Relaxed structures from a DFT study of As on Si's site next to B on Si's site in SiO2 (P3221)

They can include metastable forms, forms that only their symmetry keeps from distorting, and reference structures, such as a clean host or a free molecule. Many lattices were held, and may come from another functional. Learned potentials proposed many of the starting structures, and made any amorphous part.

A supercell with the defect (1 As, 1 B, 96 O and 46 Si atoms, charge -1, net moment 1 μB), relaxed in HSE06:
144
Lattice="-12.2981 4.2602 0 -2.4596 -12.7805 0 7.3788 4.2602 10.8321" pbc="T T T"
Si -8.576 -6.299 0.024
Si -11.028 -2.063 0.002
Si -6.08 -1.992 0.007
Si -5.916 -10.483 0.107
As -13.787 -6.482 0.132
O -2.204 -6.017 0.62
O -7.058 2.555 0.638
O -12.157 -6.095 0.664
O -7.159 -6.025 0.731
O -9.578 -1.807 0.656
O -4.632 -1.753 0.661
O -11.974 2.512 0.661
O -4.482 -10.252 0.753
O -9.657 -6.771 1.12
O -4.672 -6.761 1.108
O -12.058 -2.536 1.146
O -7.095 -2.517 1.145
O -2.155 -2.469 1.127
O -9.509 1.799 1.157
O -4.579 1.827 1.187
O -2.263 -10.636 1.718
Si -11.101 -6.538 1.799
Si -6.087 -6.52 1.828
Si -1.221 -6.549 1.79
Si -8.545 -2.28 1.798
Si -3.586 -2.198 1.811
Si -10.968 1.989 1.81
Si -6.047 2.038 1.793
B -3.732 -10.61 1.968
O -1.784 -7.897 2.435
O -11.476 0.578 2.401
O -6.596 0.652 2.415
O -1.7 0.863 2.428
O -11.553 -7.915 2.498
O -6.595 -7.878 2.518
O -9.055 -3.657 2.452
O -4.08 -3.577 2.486
O -10.966 -5.394 2.935
O -1.105 -5.396 2.923
O -8.443 -1.144 2.939
O -3.47 -1.046 2.919
O -3.863 -9.585 2.998
O -5.944 -5.379 2.956
O 1.389 -1.198 3.013
O -6.016 3.136 2.978
Si -2.75 -8.58 3.548
Si -2.538 0.13 3.548
Si -10.016 -4.275 3.59
Si -0.151 -4.267 3.554
Si -5.022 -4.239 3.613
Si -7.503 -0.001 3.578
Si -7.54 -8.523 3.652
Si -9.99 4.215 3.667
O -10.938 -3.121 4.23
O -5.998 -3.123 4.237
O -1.05 -3.08 4.161
O -8.494 -7.391 4.29
O -3.531 -7.353 4.268
O -8.461 1.098 4.259
O -3.552 1.121 4.33
O 1.382 1.041 4.385
O -1.763 -9.221 4.674
O 0.748 -4.89 4.742
O -6.55 -0.618 4.723
O -1.577 -0.56 4.671
O -9.083 -4.891 4.753
O -4.106 -4.858 4.786
O -9.001 3.594 4.782
O -4.188 3.63 4.835
Si -1.113 -1.951 5.316
Si -8.565 -6.255 5.431
Si -3.604 -6.253 5.424
Si 1.277 -6.264 5.389
Si -6.076 -2.003 5.393
Si -8.517 2.207 5.429
Si 1.261 2.262 5.421
Si -3.619 2.257 5.456
O 0.332 -1.777 6.013
O -9.574 -1.738 6.038
O -7.112 -6.017 6.082
O -2.174 -5.996 6.124
O -4.638 -1.799 6.073
O -7.064 2.409 6.083
O -2.177 2.544 6.111
O 2.71 2.583 6.073
O -4.639 -6.775 6.547
O 0.284 -6.778 6.55
O -7.128 -2.49 6.508
O -2.133 -2.453 6.456
O 2.763 -2.529 6.585
O -4.598 1.742 6.638
O 0.286 1.811 6.628
O -7.127 6.07 6.59
Si -6.076 -6.523 7.214
Si -1.144 -6.522 7.246
Si -3.565 -2.302 7.166
Si 1.301 -2.26 7.207
Si -8.56 -2.245 7.188
Si 3.716 2.073 7.229
Si -6.062 1.957 7.263
Si -1.172 2.038 7.261
O 3.217 -7.884 7.83
O -3.955 -3.75 7.769
O -1.667 -7.91 7.877
O 0.783 -3.622 7.884
O -6.551 0.585 7.946
O -1.679 0.648 7.892
O 3.21 0.679 7.857
O -4.134 4.879 7.87
O 3.816 -5.393 8.35
O -3.483 -1.198 8.338
O 1.36 -1.109 8.34
O -5.946 -5.401 8.36
O -0.998 -5.444 8.435
O -6.024 3.123 8.379
O -1.108 3.15 8.432
O 3.808 3.175 8.407
Si -4.991 -4.226 8.928
Si 2.334 -8.491 9.039
Si -2.607 -0.04 9.017
Si 2.288 0.026 9.005
Si -5.059 4.237 9.024
Si -0.149 4.285 9.049
Si -0.072 -4.291 9.081
Si -7.557 -0.024 9.059
O -5.857 -2.93 9.302
O 3.799 -3.099 9.618
O -1.048 -3.186 9.734
O -3.57 1.06 9.693
O 1.359 1.161 9.668
O -5.968 5.374 9.698
O -1.059 5.459 9.67
O 1.472 -7.354 9.765
O 5.789 3.626 10.118
O 0.915 -4.87 10.213
O -4.155 -4.824 10.187
O -1.661 -0.662 10.165
O 3.216 -0.612 10.158
O -4.122 3.579 10.158
O 0.774 3.658 10.215
O -6.72 -0.63 10.297
Si 3.726 -2.002 10.798
Si 6.259 2.265 10.823
Si -1.138 6.583 10.827
